Relaxed structures: F-43m ZnS(110) on P213 RuSi(110)

3 cells of ZnS(110) on 2 of RuSi(110), with [1-1-2] along [1-10]; the film is strained by +1.1% and +1.1% in the plane and −0.7% along its normal. The learned potential PET-MAD placed the film on the substrate, for up to three pairs of terminations. DFT then relaxed up to 6 Å on each side of the interface, with the rest of the substrate held and the rest of the film rigid, and the same atoms of each slab alone.

The interface (56 Ru, 30 S, 56 Si and 30 Zn atoms), relaxed in r2SCAN+rVV10:
172
Lattice="0 6.6485 0 -9.4023 0 0 0 0 56" pbc="T T F"
Si -6.559 3.233 7.568
Si -1.858 3.233 7.568
Ru -8.878 2.634 8.09
Ru -4.176 2.634 8.09
Si -7.508 0.644 8.239
Si -2.806 0.644 8.239
Ru -5.184 0.105 8.837
Ru -0.482 0.105 8.837
Ru -7.497 4.997 8.962
Ru -2.796 4.997 8.962
Si -5.087 4.452 9.504
Si -0.386 4.452 9.504
Ru -6.482 2.418 9.778
Ru -1.78 2.418 9.778
Si -8.963 1.733 10.305
Si -4.262 1.733 10.305
Si -6.613 6.608 10.754
Si -1.912 6.608 10.754
Si -7.447 3.952 11.346
Si -2.746 3.952 11.346
Ru -8.857 5.855 11.349
Ru -4.156 5.855 11.349
Ru -7.604 1.663 12.236
Ru -2.903 1.663 12.236
Ru -5.256 3.335 12.161
Ru -0.555 3.335 12.161
Si -5.114 1.078 13.008
Si -0.413 1.078 13.008
Ru -6.487 5.785 13.008
Ru -1.786 5.785 13.008
Si -8.99 4.986 13.592
Si -4.288 4.986 13.592
Si -6.639 3.324 14.087
Si -1.938 3.324 14.087
Si -7.465 0.584 14.671
Si -2.763 0.584 14.671
Ru -8.838 2.525 14.671
Ru -4.136 2.525 14.671
Ru -5.266 0 15.469
Ru -0.565 0 15.469
Ru -7.616 4.986 15.534
Ru -2.915 4.986 15.534
Ru -6.487 2.461 16.333
Ru -1.786 2.461 16.333
Si -5.114 4.403 16.333
Si -0.413 4.403 16.333
Si -8.99 1.662 16.916
Si -4.288 1.662 16.916
Si -6.639 0 17.411
Si -1.938 0 17.411
Si -7.465 3.908 17.995
Si -2.763 3.908 17.995
Ru -8.838 5.85 17.995
Ru -4.136 5.85 17.995
Ru -5.266 3.324 18.793
Ru -0.565 3.324 18.793
Ru -7.616 1.662 18.858
Ru -2.915 1.662 18.858
Si -5.114 1.078 19.657
Si -0.413 1.078 19.657
Ru -6.487 5.785 19.657
Ru -1.786 5.785 19.657
Si -8.99 4.986 20.241
Si -4.288 4.986 20.241
Si -6.639 3.324 20.735
Si -1.938 3.324 20.735
Si -7.465 0.584 21.319
Si -2.763 0.584 21.319
Ru -8.838 2.525 21.319
Ru -4.136 2.525 21.319
Ru -5.266 0 22.118
Ru -0.565 0 22.118
Ru -7.616 4.986 22.182
Ru -2.915 4.986 22.182
Ru -6.487 2.461 22.981
Ru -1.786 2.461 22.981
Si -5.114 4.403 22.981
Si -0.413 4.403 22.981
Si -8.99 1.662 23.565
Si -4.288 1.662 23.565
Si -6.639 0 24.059
Si -1.938 0 24.059
Si -7.465 3.908 24.643
Si -2.763 3.908 24.643
Ru -8.838 5.85 24.643
Ru -4.136 5.85 24.643
Ru -5.275 3.329 25.428
Ru -0.558 3.323 25.445
Ru -7.613 1.658 25.508
Ru -2.908 1.656 25.489
Si -5.108 1.063 26.27
Si -0.409 1.056 26.304
Ru -6.482 5.795 26.335
Ru -1.809 5.765 26.279
Si -8.983 5.024 26.895
Si -4.277 4.992 26.867
Si -6.654 3.28 27.372
Si -1.931 3.288 27.37
Ru -4.141 2.514 27.885
Si -7.438 0.563 28.032
Si -2.775 0.559 27.978
Ru -8.853 2.524 27.966
Ru -0.59 6.631 28.701
Ru -5.166 0.003 28.843
Ru -2.948 4.927 28.801
Ru -7.595 4.932 28.854
Si -5.192 4.325 29.436
Si -0.482 4.434 29.456
Ru -6.421 2.424 29.619
Ru -1.882 2.451 29.673
Si -9.157 1.576 30.086
Si -4.177 1.944 30.174
Zn -6.962 6.543 30.625
Zn -1.818 0.04 30.955
S -4.122 5.738 30.956
Zn -7.944 4.218 31.267
S -1.053 3.86 31.609
S -7.723 1.767 31.721
S -4.249 2.564 33.147
Zn -4.905 4.748 33.224
S -1.189 0.378 33.262
Zn -1.964 2.571 33.376
S -7.263 4.943 33.351
Zn -8.321 0.35 33.559
Zn -4.962 1.552 35.087
S -4.236 5.956 35.116
S -7.325 1.56 35.224
Zn -8.149 3.726 35.166
S -1.075 3.745 35.181
Zn -1.923 5.919 35.173
Zn -8.148 0.403 37.044
S -1.087 0.415 37.044
S -4.221 2.631 37.044
Zn -1.879 2.619 37.044
S -7.356 4.847 37.044
Zn -5.013 4.836 37.044
S -7.356 1.523 38.93
Zn -5.013 1.512 38.93
Zn -8.148 3.728 38.93
S -1.087 3.74 38.93
Zn -1.879 5.944 38.93
S -4.221 5.956 38.93
Zn -8.148 0.403 40.816
S -1.087 0.415 40.816
S -4.221 2.631 40.816
Zn -1.879 2.619 40.816
S -7.356 4.847 40.816
Zn -5.013 4.836 40.816
S -7.356 1.523 42.702
Zn -5.013 1.512 42.702
Zn -8.148 3.728 42.702
S -1.087 3.74 42.702
Zn -1.879 5.944 42.702
S -4.221 5.956 42.702
Zn -8.153 0.397 44.56
S -1.098 0.403 44.605
S -4.232 2.619 44.605
Zn -1.885 2.613 44.56
S -7.366 4.835 44.605
Zn -5.019 4.829 44.56
S -7.355 1.521 46.459
Zn -5.012 1.51 46.547
Zn -8.146 3.726 46.547
S -1.087 3.737 46.459
Zn -1.878 5.943 46.547
S -4.221 5.953 46.459
Zn -8.366 0.088 47.909
Zn -2.098 2.304 47.909
Zn -5.232 4.521 47.909
S -1.134 0.344 48.462
S -4.268 2.561 48.462
S -7.402 4.777 48.462

The strained slab of F-43m ZnS(110) alone (30 S and 30 Zn atoms), relaxed in r2SCAN+rVV10:
60
Lattice="0 6.6485 0 -9.4023 0 0 0 0 30.24" pbc="T T F"
S -7.41 1.441 6.529
S -1.142 3.657 6.531
S -4.276 5.874 6.53
Zn -5.242 1.185 7.081
Zn -8.376 3.4 7.082
Zn -2.108 5.616 7.081
Zn -8.151 0.389 8.448
Zn -1.884 2.604 8.448
Zn -5.017 4.82 8.448
S -1.092 0.399 8.537
S -4.227 2.614 8.538
S -7.361 4.831 8.537
S -7.366 1.494 10.392
Zn -5.02 1.487 10.433
Zn -8.155 3.703 10.433
S -1.098 3.71 10.392
S -4.232 5.926 10.393
Zn -1.887 5.92 10.433
Zn -8.144 0.389 12.293
S -1.084 0.401 12.293
S -4.218 2.617 12.293
Zn -1.876 2.605 12.293
S -7.352 4.833 12.293
Zn -5.01 4.821 12.293
S -7.352 1.509 14.179
Zn -5.01 1.497 14.179
Zn -8.144 3.713 14.179
S -1.084 3.725 14.179
S -4.218 5.941 14.179
Zn -1.876 5.929 14.179
Zn -8.144 0.389 16.065
S -1.084 0.401 16.065
S -4.218 2.617 16.065
Zn -1.876 2.605 16.065
S -7.352 4.833 16.065
Zn -5.01 4.821 16.065
S -7.352 1.509 17.951
Zn -5.01 1.497 17.951
Zn -8.144 3.713 17.951
S -1.084 3.725 17.951
S -4.218 5.941 17.951
Zn -1.876 5.929 17.951
Zn -8.15 0.382 19.81
Zn -1.882 2.598 19.81
Zn -5.016 4.814 19.81
S -1.095 0.388 19.854
S -4.229 2.604 19.854
S -7.363 4.82 19.854
S -7.352 1.506 21.708
S -1.084 3.723 21.708
S -4.218 5.939 21.708
Zn -5.009 1.496 21.796
Zn -8.143 3.712 21.796
Zn -1.875 5.928 21.796
Zn -8.363 0.074 23.158
Zn -2.095 2.29 23.158
Zn -5.229 4.506 23.158
S -1.131 0.33 23.711
S -4.265 2.546 23.711
S -7.399 4.762 23.711
